Relaxed surfaces of Pt2Sn2TeS (P21)

Miller indices refer to the conventional cell with roughly a = 6.3 Å, b = 6.3 Å, c = 6.3 Å, beta = 90.3°. A slab's termination, or an adsorbate's site, needn't be the most stable one. Unless it was free, the lattice is the bulk crystal's, which may come from another functional.

A (100) slab (8 Pt, 4 S, 8 Sn and 4 Te atoms), relaxed in r2SCAN+rVV10:
24
Lattice="6.3256 0 0 0 6.3211 0 0 0 25.5214" pbc="T T F"
Te 2.262 4.09 6.934
S 0.754 0.949 7.508
Pt 2.958 0.081 8.027
Pt 0.027 3.161 8.116
Sn 5.439 5.603 8.6
Sn 3.855 2.455 8.678
Sn 2.131 5.41 10.295
Sn 0.581 2.279 10.524
Pt 3.044 3.13 11.123
Pt 6.109 6.182 11.163
S 5.345 3.868 11.813
Te 3.737 0.71 11.949
Te 2.138 3.87 13.572
S 0.53 0.707 13.709
Pt 6.092 3.022 14.358
Pt 2.831 6.291 14.399
Sn 5.294 5.439 14.998
Sn 3.744 2.25 15.226
Sn 2.02 5.616 16.844
Sn 0.436 2.442 16.922
Pt 5.848 0 17.405
Pt 2.917 3.242 17.494
S 5.121 4.109 18.013
Te 3.612 0.929 18.588
